Relaxed structures from a DFT study of the Σ17 (334)[1-10] symmetric tilt grain boundary in rock-salt TiN

They can include metastable forms and reference structures, such as a clean host or a free molecule. Learned potentials proposed many of the starting structures, and made any amorphous part.

One form of the boundary (78 N and 78 Ti atoms), relaxed in r2SCAN:
156
Lattice="2.9926 0 0 0 17.4497 0 0 0 28.9397" pbc="T T T"
Ti 2.244 12.569 0.045
N 2.244 3.859 0.066
N 0.748 1.296 0.428
Ti 0.748 10.003 0.418
Ti 2.244 7.447 0.782
N 2.244 16.154 0.772
N 0.748 13.591 1.134
Ti 0.748 4.881 1.155
Ti 2.244 2.317 1.518
N 2.244 11.042 1.504
Ti 0.748 17.186 1.847
N 0.748 8.468 1.866
N 2.244 5.884 2.243
Ti 2.244 14.605 2.217
N 0.748 3.352 2.624
Ti 0.748 12.059 2.618
N 2.244 0.802 2.934
Ti 2.244 9.514 2.931
Ti 0.748 6.908 3.287
N 0.748 15.618 3.283
N 2.244 13.058 3.716
Ti 2.244 4.351 3.787
Ti 0.748 1.831 4.082
N 0.748 10.571 4.058
Ti 2.244 16.693 4.293
N 2.244 7.948 4.356
N 0.748 5.347 4.849
Ti 0.748 14.072 4.807
N 2.244 2.846 5.226
Ti 2.244 11.571 5.261
N 0.748 0.278 5.399
Ti 0.748 9.021 5.411
Ti 2.244 6.452 5.788
N 2.244 15.064 5.803
N 0.748 12.563 6.429
Ti 2.244 1.231 6.525
Ti 0.748 3.828 6.485
N 2.244 9.99 6.536
Ti 0.748 16.135 6.6
N 0.748 7.467 6.666
N 0.748 2.127 7.835
N 2.244 4.572 7.835
Ti 2.244 8.35 7.835
Ti 0.748 10.896 7.835
Ti 2.244 13.409 7.835
N 2.244 17.04 7.835
N 0.748 7.467 9.003
Ti 2.244 1.231 9.144
N 2.244 9.99 9.133
Ti 0.748 16.135 9.069
Ti 0.748 3.828 9.185
N 0.748 12.563 9.24
Ti 2.244 6.452 9.881
N 2.244 15.064 9.867
N 0.748 0.278 10.27
Ti 0.748 9.021 10.258
N 2.244 2.846 10.443
Ti 2.244 11.571 10.408
N 0.748 5.347 10.82
Ti 0.748 14.072 10.862
N 2.244 7.948 11.313
Ti 2.244 16.693 11.376
Ti 0.748 1.831 11.587
N 0.748 10.571 11.612
Ti 2.244 4.351 11.883
N 2.244 13.058 11.954
Ti 0.748 6.908 12.383
N 0.748 15.618 12.386
N 2.244 0.802 12.735
Ti 2.244 9.514 12.738
N 0.748 3.352 13.045
Ti 0.748 12.059 13.051
N 2.244 5.884 13.426
Ti 2.244 14.605 13.452
N 0.748 8.468 13.804
Ti 0.748 17.186 13.823
Ti 2.244 2.317 14.151
N 2.244 11.042 14.165
Ti 0.748 4.881 14.514
N 0.748 13.591 14.536
Ti 2.244 7.447 14.888
N 2.244 16.154 14.897
N 0.748 1.296 15.242
Ti 0.748 10.003 15.251
N 2.244 3.859 15.603
Ti 2.244 12.569 15.625
N 0.748 6.408 15.974
Ti 0.748 15.133 15.988
Ti 2.244 0.264 16.316
N 2.244 8.981 16.335
Ti 0.748 2.845 16.687
N 0.748 11.566 16.713
Ti 2.244 5.391 17.088
N 2.244 14.098 17.094
Ti 0.748 7.936 17.401
N 0.748 16.648 17.404
N 2.244 1.832 17.753
Ti 2.244 10.541 17.756
N 0.748 4.392 18.185
Ti 0.748 13.099 18.257
N 2.244 6.879 18.527
Ti 2.244 15.619 18.552
Ti 0.748 0.757 18.763
N 0.748 9.501 18.826
Ti 2.244 3.378 19.277
N 2.244 12.102 19.319
Ti 0.748 5.879 19.731
N 0.748 14.604 19.696
Ti 2.244 8.429 19.881
N 2.244 17.172 19.869
N 0.748 2.386 20.272
Ti 0.748 10.997 20.258
N 2.244 4.887 20.899
N 0.748 7.46 21.006
Ti 2.244 13.621 20.955
Ti 0.748 16.219 20.995
Ti 2.244 1.315 21.07
N 2.244 9.982 21.136
N 0.748 0.41 22.304
Ti 0.748 4.041 22.304
Ti 2.244 6.554 22.304
Ti 0.748 9.1 22.304
N 0.748 12.877 22.304
N 2.244 15.322 22.304
Ti 2.244 1.315 23.539
N 2.244 9.982 23.473
N 0.748 7.46 23.603
Ti 0.748 16.219 23.614
N 2.244 4.887 23.71
Ti 2.244 13.621 23.654
N 0.748 2.386 24.336
Ti 0.748 10.997 24.351
Ti 2.244 8.429 24.728
N 2.244 17.172 24.74
Ti 0.748 5.879 24.878
N 0.748 14.604 24.913
Ti 2.244 3.378 25.332
N 2.244 12.102 25.29
Ti 0.748 0.757 25.846
N 0.748 9.501 25.783
N 2.244 6.879 26.081
Ti 2.244 15.619 26.057
N 0.748 4.392 26.423
Ti 0.748 13.099 26.352
N 2.244 1.832 26.856
Ti 2.244 10.541 26.852
Ti 0.748 7.936 27.208
N 0.748 16.648 27.205
Ti 2.244 5.391 27.521
N 2.244 14.098 27.515
Ti 0.748 2.845 27.922
N 0.748 11.566 27.896
Ti 2.244 0.264 28.292
N 2.244 8.981 28.273
N 0.748 6.408 28.635
Ti 0.748 15.133 28.621

One form of the boundary (76 N and 76 Ti atoms), relaxed in r2SCAN:
152
Lattice="2.9926 0 0 0 17.4497 0 0 0 28.2024" pbc="T T T"
N 2.244 4.94 0.079
Ti 0.748 10.994 0.323
N 0.748 2.37 0.395
N 2.244 17.178 0.702
Ti 2.244 8.44 0.789
N 0.748 14.562 1.047
Ti 0.748 5.917 1.229
N 2.244 12.029 1.421
Ti 2.244 3.4 1.511
Ti 0.748 0.802 1.739
N 0.748 9.47 1.845
Ti 2.244 15.606 2.082
N 2.244 6.914 2.333
Ti 0.748 13.037 2.561
N 0.748 4.424 2.689
N 2.244 1.851 2.857
Ti 2.244 10.52 2.871
N 0.748 16.639 3.124
Ti 0.748 7.957 3.401
N 2.244 14.048 3.598
Ti 2.244 5.423 3.919
Ti 0.748 2.843 4.027
N 0.748 11.563 3.999
Ti 2.244 0.256 4.154
N 2.244 8.953 4.411
Ti 0.748 15.095 4.596
N 0.748 6.389 5.103
N 2.244 3.79 5.192
Ti 2.244 12.57 5.197
N 0.748 1.23 5.25
Ti 0.748 10.012 5.251
N 2.244 16.16 5.385
Ti 2.244 2.121 6.524
Ti 0.748 4.672 6.524
Ti 2.244 7.173 6.524
N 2.244 10.912 6.524
N 0.748 13.428 6.524
Ti 0.748 17.054 6.524
N 2.244 16.16 7.663
N 0.748 1.23 7.797
Ti 0.748 10.012 7.797
N 2.244 3.79 7.856
N 0.748 6.389 7.945
Ti 2.244 12.57 7.851
Ti 0.748 15.095 8.452
N 2.244 8.953 8.637
Ti 2.244 0.256 8.894
Ti 0.748 2.843 9.021
N 0.748 11.563 9.048
Ti 2.244 5.423 9.129
N 2.244 14.048 9.45
Ti 0.748 7.957 9.647
N 0.748 16.639 9.924
N 2.244 1.851 10.191
Ti 2.244 10.52 10.177
N 0.748 4.424 10.359
Ti 0.748 13.037 10.487
N 2.244 6.914 10.715
Ti 2.244 15.606 10.965
N 0.748 9.47 11.203
Ti 0.748 0.802 11.309
Ti 2.244 3.4 11.537
N 2.244 12.029 11.627
Ti 0.748 5.917 11.819
N 0.748 14.562 12.001
Ti 2.244 8.44 12.258
N 2.244 17.178 12.345
N 0.748 2.37 12.652
Ti 0.748 10.994 12.725
N 2.244 4.94 12.969
Ti 2.244 13.559 13.089
N 0.748 7.463 13.359
Ti 0.748 16.146 13.422
Ti 2.244 1.303 13.727
N 2.244 9.987 13.79
Ti 0.748 3.891 14.06
N 0.748 12.51 14.18
Ti 2.244 6.455 14.424
N 2.244 15.08 14.497
N 0.748 0.271 14.804
Ti 0.748 9.01 14.891
N 2.244 2.888 15.148
Ti 2.244 11.533 15.33
N 0.748 5.421 15.523
Ti 0.748 14.05 15.612
Ti 2.244 16.648 15.84
N 2.244 7.98 15.946
Ti 0.748 1.844 16.184
N 0.748 10.535 16.434
Ti 2.244 4.413 16.662
N 2.244 13.026 16.79
Ti 0.748 6.93 16.972
N 0.748 15.598 16.959
N 2.244 0.811 17.225
Ti 2.244 9.493 17.502
N 0.748 3.402 17.699
Ti 0.748 12.027 18.02
N 2.244 5.887 18.101
Ti 2.244 14.606 18.128
Ti 0.748 17.194 18.255
N 0.748 8.497 18.512
Ti 2.244 2.355 18.697
N 2.244 11.06 19.204
Ti 0.748 4.88 19.298
N 0.748 13.66 19.293
Ti 2.244 7.438 19.352
N 2.244 16.219 19.352
N 0.748 1.29 19.486
Ti 2.244 0.396 20.625
N 2.244 4.022 20.625
N 0.748 6.538 20.625
Ti 0.748 10.277 20.625
Ti 2.244 12.777 20.625
Ti 0.748 15.329 20.625
N 0.748 1.29 21.764
Ti 2.244 7.438 21.898
N 2.244 16.219 21.899
Ti 0.748 4.88 21.952
N 2.244 11.06 22.046
N 0.748 13.66 21.957
Ti 2.244 2.355 22.553
N 0.748 8.497 22.738
Ti 0.748 17.194 22.995
N 2.244 5.887 23.15
Ti 2.244 14.606 23.123
Ti 0.748 12.027 23.23
N 0.748 3.402 23.551
Ti 2.244 9.493 23.748
N 2.244 0.811 24.025
Ti 0.748 6.93 24.278
N 0.748 15.598 24.292
N 2.244 13.026 24.46
Ti 2.244 4.413 24.588
N 0.748 10.535 24.816
Ti 0.748 1.844 25.067
N 2.244 7.98 25.304
Ti 2.244 16.648 25.41
Ti 0.748 14.05 25.638
N 0.748 5.421 25.728
Ti 2.244 11.533 25.92
N 2.244 2.888 26.102
N 0.748 0.271 26.447
Ti 0.748 9.01 26.36
Ti 2.244 6.455 26.826
N 2.244 15.08 26.754
N 0.748 12.51 27.07
Ti 0.748 3.891 27.19
Ti 2.244 1.303 27.523
N 2.244 9.987 27.46
Ti 0.748 16.146 27.828
N 0.748 7.463 27.891
Ti 2.244 13.559 28.162

One form of the boundary (78 N and 78 Ti atoms), relaxed in r2SCAN:
156
Lattice="2.9926 0 0 0 17.4497 0 0 0 29.3379" pbc="T T T"
Ti 0.748 12.713 0.018
N 2.244 1.421 0.318
Ti 2.244 10.15 0.33
Ti 0.748 7.591 0.632
N 0.748 16.293 0.71
Ti 2.244 5.026 0.987
N 2.244 13.731 1.1
Ti 0.748 2.434 1.414
N 0.748 11.187 1.447
N 2.244 8.638 1.718
Ti 2.244 17.312 1.772
N 0.748 6.011 2.066
Ti 0.748 14.732 2.188
N 2.244 3.457 2.486
Ti 2.244 12.204 2.594
N 0.748 0.913 2.832
Ti 0.748 9.664 2.849
Ti 2.244 7.082 3.036
N 2.244 15.768 3.242
Ti 0.748 4.383 3.661
N 0.748 13.18 3.705
Ti 2.244 1.932 4.001
N 2.244 10.691 4.03
N 0.748 8.114 4.191
Ti 0.748 16.859 4.251
N 2.244 5.507 4.549
Ti 2.244 14.228 4.757
N 0.748 2.876 4.994
Ti 0.748 11.689 5.279
N 2.244 0.458 5.417
Ti 0.748 6.569 5.412
Ti 2.244 9.107 5.361
N 0.748 15.245 5.723
Ti 0.748 1.529 6.52
N 2.244 7.469 6.536
N 0.748 10.016 6.52
N 2.244 12.625 6.476
Ti 2.244 16.288 6.578
Ti 2.244 5.777 7.711
Ti 0.748 8.292 7.785
Ti 2.244 10.837 7.851
Ti 0.748 13.348 7.949
N 0.748 17.037 7.862
N 2.244 2.046 8.032
N 0.748 4.717 8.535
N 2.244 7.279 9.01
N 0.748 9.863 9.149
Ti 2.244 16.073 9.084
Ti 0.748 1.13 9.204
N 2.244 12.451 9.297
Ti 2.244 3.651 9.473
N 0.748 14.959 9.87
Ti 0.748 6.259 10.067
Ti 2.244 8.843 10.276
N 2.244 0.145 10.357
Ti 0.748 11.423 10.448
N 0.748 2.678 10.647
Ti 2.244 13.952 10.876
N 2.244 5.206 11.06
N 0.748 7.841 11.409
Ti 0.748 16.55 11.443
N 2.244 10.424 11.639
Ti 2.244 1.641 11.739
N 0.748 12.936 11.983
Ti 0.748 4.212 12.126
N 2.244 15.487 12.448
Ti 2.244 6.787 12.495
Ti 0.748 9.391 12.788
N 0.748 0.646 12.856
Ti 2.244 11.942 13.091
N 2.244 3.193 13.21
Ti 0.748 14.471 13.508
N 0.748 5.75 13.576
N 2.244 8.334 13.884
Ti 2.244 17.051 13.914
N 0.748 10.912 14.207
Ti 0.748 2.186 14.304
N 2.244 13.47 14.595
Ti 2.244 4.736 14.687
Ti 0.748 7.3 14.999
N 0.748 16.028 14.987
Ti 2.244 9.858 15.301
N 2.244 1.157 15.379
Ti 0.748 12.424 15.656
N 0.748 3.719 15.769
N 2.244 6.263 16.116
Ti 2.244 15.016 16.083
Ti 0.748 0.137 16.441
N 0.748 8.812 16.387
N 2.244 11.439 16.735
Ti 2.244 2.718 16.857
N 0.748 13.992 17.155
Ti 0.748 5.246 17.263
Ti 2.244 7.786 17.518
N 2.244 16.537 17.501
Ti 0.748 10.368 17.705
N 0.748 1.682 17.91
Ti 2.244 13.067 18.33
N 2.244 4.27 18.374
N 0.748 6.759 18.699
Ti 0.748 15.517 18.67
Ti 2.244 0.59 18.92
N 2.244 9.335 18.859
N 0.748 11.942 19.218
Ti 0.748 3.222 19.426
N 2.244 14.574 19.663
Ti 2.244 5.761 19.948
Ti 0.748 8.343 20.03
Ti 2.244 10.88 20.081
N 0.748 16.991 20.086
N 2.244 2.204 20.392
N 0.748 4.825 21.145
Ti 0.748 1.162 21.247
N 2.244 7.434 21.189
N 0.748 9.98 21.205
Ti 2.244 15.92 21.189
Ti 0.748 11.673 22.38
N 2.244 0.413 22.531
Ti 0.748 6.612 22.52
Ti 2.244 9.158 22.454
Ti 2.244 4.102 22.618
N 0.748 15.404 22.701
N 2.244 12.733 23.203
N 0.748 10.171 23.679
Ti 0.748 1.377 23.753
N 2.244 7.587 23.818
Ti 2.244 16.32 23.873
N 0.748 4.999 23.966
Ti 0.748 13.799 24.142
N 2.244 2.491 24.538
Ti 2.244 11.191 24.736
Ti 0.748 8.607 24.945
N 0.748 17.304 25.026
Ti 2.244 6.026 25.117
N 2.244 14.772 25.316
Ti 0.748 3.497 25.545
N 0.748 12.244 25.729
Ti 2.244 0.899 26.112
N 2.244 9.608 26.078
N 0.748 7.026 26.308
Ti 0.748 15.809 26.408
N 2.244 4.513 26.652
Ti 2.244 13.238 26.795
N 0.748 1.963 27.117
Ti 0.748 10.663 27.164
Ti 2.244 8.059 27.457
N 2.244 16.803 27.525
Ti 0.748 5.508 27.76
N 0.748 14.257 27.879
Ti 2.244 2.979 28.177
N 2.244 11.7 28.245
Ti 0.748 0.399 28.583
N 0.748 9.116 28.552
N 2.244 6.537 28.876
Ti 2.244 15.264 28.973
N 0.748 3.98 29.264

One form of the boundary (78 N and 78 Ti atoms), relaxed in r2SCAN:
156
Lattice="2.9926 0 0 0 17.4497 0 0 0 29.1608" pbc="T T T"
N 1.496 1.807 0.031
Ti 1.496 10.528 0.06
Ti 0 7.982 0.39
N 0 16.653 0.41
Ti 1.496 5.382 0.76
N 1.496 14.088 0.789
Ti 0 2.806 1.145
N 0 11.561 1.18
Ti 1.496 0.268 1.428
N 1.496 8.994 1.516
N 0 6.408 1.848
Ti 0 15.125 1.859
N 1.496 3.857 2.217
Ti 1.496 12.57 2.331
N 0 1.319 2.564
Ti 0 10.013 2.623
Ti 1.496 7.429 2.922
N 1.496 16.149 2.911
Ti 0 4.839 3.332
N 0 13.571 3.389
Ti 1.496 2.365 3.716
N 1.496 11.02 3.733
Ti 0 17.255 3.926
N 0 8.448 3.96
N 1.496 5.863 4.28
Ti 1.496 14.619 4.468
N 0 3.339 4.883
Ti 0 11.98 4.953
N 1.496 0.811 5.087
Ti 1.496 9.467 5.176
N 0 15.758 5.218
Ti 0 6.856 5.422
Ti 1.496 4.348 5.965
Ti 0 1.779 6.335
N 1.496 11.386 6.443
Ti 1.496 16.585 6.377
N 0 8.754 6.47
N 1.496 6.128 6.716
N 1.496 14.853 7.237
N 0 0.03 7.484
N 1.496 2.661 7.511
Ti 1.496 7.86 7.577
Ti 0 10.504 7.618
Ti 1.496 13.073 7.989
Ti 0 15.581 8.532
N 0 7.033 8.735
Ti 1.496 0.742 8.777
N 1.496 9.536 8.866
Ti 0 3.255 9
N 0 12.064 9.07
Ti 1.496 5.894 9.485
N 1.496 14.588 9.673
Ti 0 8.53 10.028
N 0 17.173 9.994
N 1.496 2.295 10.221
Ti 1.496 11.09 10.237
N 0 4.846 10.565
Ti 0 13.564 10.621
N 1.496 7.424 11.043
Ti 1.496 16.154 11.032
Ti 0 1.289 11.33
N 0 10.044 11.389
Ti 1.496 3.845 11.623
N 1.496 12.582 11.736
Ti 0 6.4 12.094
N 0 15.133 12.106
N 1.496 0.269 12.438
Ti 1.496 8.993 12.526
N 0 2.836 12.774
Ti 0 11.531 12.808
N 1.496 5.363 13.164
Ti 1.496 14.107 13.194
N 0 7.928 13.543
Ti 0 16.707 13.564
Ti 1.496 1.804 13.893
N 1.496 10.532 13.923
Ti 0 4.362 14.267
N 0 13.087 14.267
Ti 1.496 6.921 14.64
N 1.496 15.642 14.611
N 0 0.797 14.991
Ti 0 9.467 14.97
Ti 1.496 12.068 15.34
N 1.496 3.362 15.369
Ti 0 14.644 15.725
N 0 5.889 15.76
Ti 1.496 17.181 16.008
N 1.496 8.456 16.096
Ti 0 2.324 16.44
N 0 11.041 16.428
N 1.496 13.593 16.798
Ti 1.496 4.88 16.911
N 0 16.131 17.145
Ti 0 7.436 17.204
N 1.496 1.3 17.491
Ti 1.496 10.021 17.502
Ti 0 12.611 17.912
N 0 3.879 17.969
N 1.496 6.429 18.313
Ti 1.496 15.084 18.297
Ti 0 0.195 18.506
N 0 9.001 18.54
N 1.496 11.586 18.861
Ti 1.496 2.831 19.049
Ti 0 5.47 19.533
N 0 14.111 19.463
N 1.496 16.639 19.668
N 0 1.692 19.799
Ti 1.496 7.983 19.757
Ti 0 10.594 20.002
Ti 1.496 13.101 20.545
Ti 0 15.671 20.915
Ti 1.496 0.864 20.957
N 1.496 6.064 21.023
N 0 8.695 21.05
N 1.496 11.322 21.297
N 1.496 2.597 21.817
N 1.496 14.788 22.091
N 0 17.42 22.064
Ti 0 6.946 22.199
Ti 1.496 9.589 22.157
Ti 1.496 4.377 22.569
Ti 0 1.869 23.112
N 0 10.417 23.315
N 1.496 7.914 23.446
Ti 1.496 16.708 23.358
Ti 0 14.195 23.581
N 0 5.386 23.651
Ti 1.496 11.555 24.065
N 1.496 2.862 24.254
N 0 0.277 24.574
Ti 0 8.92 24.608
Ti 1.496 6.359 24.818
N 1.496 15.154 24.801
N 0 12.603 25.145
Ti 0 3.886 25.202
Ti 1.496 1.296 25.612
N 1.496 10.025 25.623
Ti 0 16.161 25.911
N 0 7.406 25.97
Ti 1.496 13.605 26.203
N 1.496 4.868 26.317
N 0 2.317 26.686
Ti 0 11.049 26.675
N 1.496 17.181 27.018
Ti 1.496 8.457 27.106
Ti 0 5.919 27.389
N 0 14.614 27.354
N 1.496 12.087 27.745
Ti 1.496 3.343 27.774
Ti 0 0.742 28.144
N 0 9.522 28.124
N 1.496 6.917 28.503
Ti 1.496 15.646 28.474
N 0 4.362 28.847
Ti 0 13.087 28.847

The cleaved cell (78 N and 78 Ti atoms), relaxed in r2SCAN:
156
Lattice="2.9926 0 0 0 17.4497 0 0 0 41.9397" pbc="T T F"
N 2.244 17.23 6.699
Ti 2.244 8.583 6.752
N 2.244 4.8 7.404
Ti 2.244 13.604 7.424
Ti 0.748 16.319 7.437
N 0.748 7.522 7.537
Ti 2.244 1.199 8.003
N 2.244 9.935 8.012
Ti 0.748 3.934 8.205
N 0.748 12.604 8.279
Ti 2.244 6.381 8.504
N 2.244 15.117 8.641
N 0.748 0.245 9.029
Ti 0.748 8.991 9.121
Ti 2.244 11.503 9.289
N 2.244 2.792 9.378
N 0.748 5.35 9.715
Ti 0.748 14.116 9.814
N 2.244 7.897 10.104
Ti 2.244 16.629 10.087
Ti 0.748 1.797 10.493
N 0.748 10.53 10.475
Ti 2.244 4.303 10.799
N 2.244 13.071 10.838
Ti 0.748 6.915 11.19
N 0.748 15.642 11.222
Ti 2.244 9.471 11.545
N 2.244 0.747 11.562
N 0.748 3.324 11.915
Ti 0.748 12.042 11.904
N 2.244 5.881 12.267
Ti 2.244 14.612 12.318
N 0.748 8.448 12.639
Ti 0.748 17.166 12.651
Ti 2.244 2.304 13.009
N 2.244 11.026 13.01
Ti 0.748 4.862 13.36
N 0.748 13.576 13.378
Ti 2.244 7.428 13.738
N 2.244 16.15 13.747
N 0.748 1.272 14.091
Ti 0.748 9.99 14.079
N 2.244 3.843 14.459
Ti 2.244 12.569 14.493
N 0.748 6.39 14.815
Ti 0.748 15.119 14.827
Ti 2.244 0.239 15.169
N 2.244 8.969 15.173
Ti 0.748 2.828 15.544
N 0.748 11.552 15.553
Ti 2.244 5.387 15.932
N 2.244 14.089 15.946
Ti 0.748 7.926 16.242
N 0.748 16.637 16.256
N 2.244 1.818 16.601
Ti 2.244 10.525 16.587
N 0.748 4.381 17.031
Ti 0.748 13.086 17.102
N 2.244 6.868 17.37
Ti 2.244 15.607 17.398
Ti 0.748 0.754 17.611
N 0.748 9.49 17.668
Ti 2.244 3.365 18.121
N 2.244 12.09 18.162
N 0.748 14.59 18.547
Ti 0.748 5.865 18.578
Ti 2.244 8.413 18.723
N 2.244 17.161 18.715
N 0.748 2.38 19.124
Ti 0.748 10.981 19.091
N 2.244 4.88 19.746
Ti 2.244 13.619 19.81
Ti 0.748 16.211 19.846
Ti 2.244 1.305 19.916
N 0.748 7.452 19.851
N 2.244 9.975 19.977
Ti 0.748 4.037 21.146
Ti 0.748 9.098 21.147
N 0.748 0.404 21.152
Ti 2.244 6.551 21.151
N 0.748 12.875 21.162
N 2.244 15.316 21.152
N 2.244 9.98 22.317
Ti 2.244 1.309 22.385
N 0.748 7.458 22.448
Ti 2.244 13.614 22.505
Ti 0.748 16.213 22.463
N 2.244 4.884 22.553
N 0.748 2.38 23.179
Ti 0.748 10.992 23.2
Ti 2.244 8.425 23.571
N 2.244 17.165 23.584
Ti 0.748 5.874 23.731
N 0.748 14.597 23.764
N 2.244 12.097 24.14
Ti 2.244 3.384 24.165
N 0.748 9.497 24.633
Ti 0.748 0.747 24.696
N 2.244 6.88 24.926
Ti 2.244 15.612 24.904
Ti 0.748 13.093 25.207
N 0.748 4.387 25.264
N 2.244 1.826 25.697
Ti 2.244 10.539 25.706
N 0.748 16.643 26.049
Ti 0.748 7.931 26.063
Ti 2.244 5.387 26.356
N 2.244 14.092 26.369
Ti 0.748 2.844 26.748
N 0.748 11.563 26.747
Ti 2.244 0.251 27.146
N 2.244 8.971 27.126
N 0.748 6.404 27.476
Ti 0.748 15.137 27.463
N 2.244 3.849 27.843
Ti 2.244 12.559 27.831
N 0.748 1.289 28.201
Ti 0.748 9.997 28.201
Ti 2.244 7.439 28.593
N 2.244 16.145 28.569
Ti 0.748 4.886 28.911
N 0.748 13.597 28.92
Ti 2.244 2.299 29.293
N 2.244 11.025 29.293
Ti 0.748 17.181 29.634
N 0.748 8.454 29.672
N 2.244 5.899 30.023
Ti 2.244 14.611 30.035
N 0.748 3.329 30.377
Ti 0.748 12.052 30.383
N 2.244 0.772 30.72
Ti 2.244 9.488 30.741
Ti 0.748 6.88 31.143
N 0.748 15.644 31.102
Ti 2.244 4.374 31.445
N 2.244 13.104 31.462
N 0.748 10.474 31.828
Ti 0.748 1.758 31.854
Ti 2.244 16.694 32.128
N 2.244 7.927 32.224
N 0.748 5.372 32.563
Ti 0.748 14.078 32.644
Ti 2.244 11.569 32.814
N 2.244 2.822 32.908
N 0.748 0.244 33.301
Ti 0.748 8.955 33.435
Ti 2.244 6.51 33.735
N 2.244 15.18 33.661
Ti 0.748 3.777 33.934
N 0.748 12.51 33.923
N 2.244 10.099 34.397
Ti 2.244 1.448 34.503
N 0.748 7.38 34.537
Ti 0.748 16.179 34.514
N 0.748 2.36 35.241
Ti 0.748 11.16 35.184

The cleaved cell (78 N and 78 Ti atoms, net moment 2.7 μB), relaxed in r2SCAN with forces of up to 0.11 eV/Å left:
156
Lattice="2.9926 0 0 0 17.4497 0 0 0 41.9397" pbc="T T F"
Ti 2.244 8.598 6.563
N 2.244 4.822 7.206
Ti 2.244 13.595 7.2
N 0.748 7.538 7.351
Ti 0.748 16.141 7.49
N 2.244 9.949 7.823
Ti 2.244 1.269 7.89
Ti 0.748 3.973 8.003
N 0.748 12.607 8.091
Ti 2.244 6.406 8.323
N 2.244 15.146 8.489
N 0.748 0.251 8.831
Ti 0.748 9.007 8.931
Ti 2.244 11.512 9.107
N 2.244 2.779 9.176
N 0.748 5.365 9.527
Ti 0.748 14.133 9.594
N 2.244 7.909 9.916
Ti 2.244 16.676 9.913
Ti 0.748 1.779 10.303
N 0.748 10.547 10.287
Ti 2.244 4.297 10.606
N 2.244 13.083 10.658
Ti 0.748 6.919 10.999
N 0.748 15.652 11.045
N 2.244 0.757 11.396
Ti 2.244 9.484 11.352
N 0.748 3.331 11.729
Ti 0.748 12.045 11.731
N 2.244 5.886 12.073
Ti 2.244 14.616 12.154
N 0.748 8.455 12.45
Ti 0.748 17.172 12.49
Ti 2.244 2.313 12.823
N 2.244 11.036 12.822
Ti 0.748 4.877 13.177
N 0.748 13.581 13.194
Ti 2.244 7.432 13.552
N 2.244 16.157 13.569
N 0.748 1.284 13.913
Ti 0.748 9.997 13.889
N 2.244 3.85 14.27
Ti 2.244 12.586 14.302
N 0.748 6.398 14.626
Ti 0.748 15.127 14.644
Ti 2.244 0.245 14.989
N 2.244 8.977 14.986
Ti 0.748 2.837 15.362
N 0.748 11.557 15.369
Ti 2.244 5.395 15.741
N 2.244 14.097 15.766
Ti 0.748 7.931 16.048
N 0.748 16.645 16.079
N 2.244 1.826 16.42
Ti 2.244 10.532 16.406
N 0.748 4.389 16.848
Ti 0.748 13.09 16.918
N 2.244 6.877 17.183
Ti 2.244 15.614 17.221
Ti 0.748 0.763 17.435
N 0.748 9.498 17.479
Ti 2.244 3.368 17.94
N 2.244 12.096 17.977
Ti 0.748 5.871 18.392
N 0.748 14.595 18.366
Ti 2.244 8.424 18.534
N 2.244 17.167 18.534
N 0.748 2.389 18.946
Ti 0.748 10.992 18.912
N 2.244 4.888 19.558
Ti 2.244 13.622 19.623
Ti 2.244 1.309 19.739
N 0.748 7.458 19.659
Ti 0.748 16.219 19.663
N 2.244 9.98 19.79
Ti 0.748 4.043 20.948
N 0.748 0.405 20.973
Ti 2.244 6.556 20.962
Ti 0.748 9.098 20.959
N 0.748 12.869 20.976
N 2.244 15.316 20.97
N 2.244 9.978 22.13
Ti 2.244 1.306 22.207
N 0.748 7.454 22.259
Ti 2.244 13.61 22.317
Ti 0.748 16.205 22.281
N 2.244 4.881 22.364
N 0.748 2.374 23.001
Ti 0.748 10.993 23.008
Ti 2.244 8.419 23.38
N 2.244 17.161 23.402
Ti 0.748 5.866 23.544
N 0.748 14.596 23.582
Ti 2.244 3.378 23.989
N 2.244 12.093 23.955
N 0.748 9.493 24.441
Ti 0.748 0.742 24.517
N 2.244 6.879 24.736
Ti 2.244 15.609 24.727
Ti 0.748 13.092 25.021
N 0.748 4.385 25.081
N 2.244 1.82 25.518
Ti 2.244 10.534 25.521
Ti 0.748 7.928 25.872
N 0.748 16.635 25.87
Ti 2.244 5.39 26.164
N 2.244 14.087 26.185
Ti 0.748 2.847 26.56
N 0.748 11.56 26.559
N 2.244 8.968 26.937
Ti 2.244 0.246 26.962
N 0.748 6.398 27.29
Ti 0.748 15.126 27.279
Ti 2.244 12.549 27.64
N 2.244 3.845 27.655
N 0.748 1.286 28.014
Ti 0.748 9.996 28.014
Ti 2.244 7.438 28.402
N 2.244 16.141 28.387
Ti 0.748 4.873 28.73
N 0.748 13.59 28.734
Ti 2.244 2.281 29.118
N 2.244 11.018 29.104
N 0.748 8.451 29.484
Ti 0.748 17.187 29.462
N 2.244 5.901 29.828
Ti 2.244 14.606 29.867
N 0.748 3.326 30.192
Ti 0.748 12.043 30.196
N 2.244 0.763 30.549
Ti 2.244 9.483 30.554
N 0.748 15.63 30.923
Ti 0.748 6.876 30.952
Ti 2.244 4.382 31.257
N 2.244 13.102 31.284
N 0.748 10.466 31.641
Ti 0.748 1.775 31.652
Ti 2.244 16.661 31.932
N 2.244 7.92 32.035
N 0.748 5.364 32.369
Ti 0.748 14.07 32.491
Ti 2.244 11.557 32.628
N 2.244 2.814 32.715
N 0.748 0.252 33.101
Ti 0.748 8.943 33.247
N 2.244 15.153 33.4
Ti 2.244 6.499 33.54
Ti 0.748 3.732 33.738
N 0.748 12.498 33.743
N 2.244 10.085 34.211
N 0.748 7.365 34.345
Ti 2.244 1.338 34.488
Ti 0.748 16.297 34.471
Ti 0.748 11.143 35.001
N 0.748 2.387 35.066
N 2.244 17.081 35.376
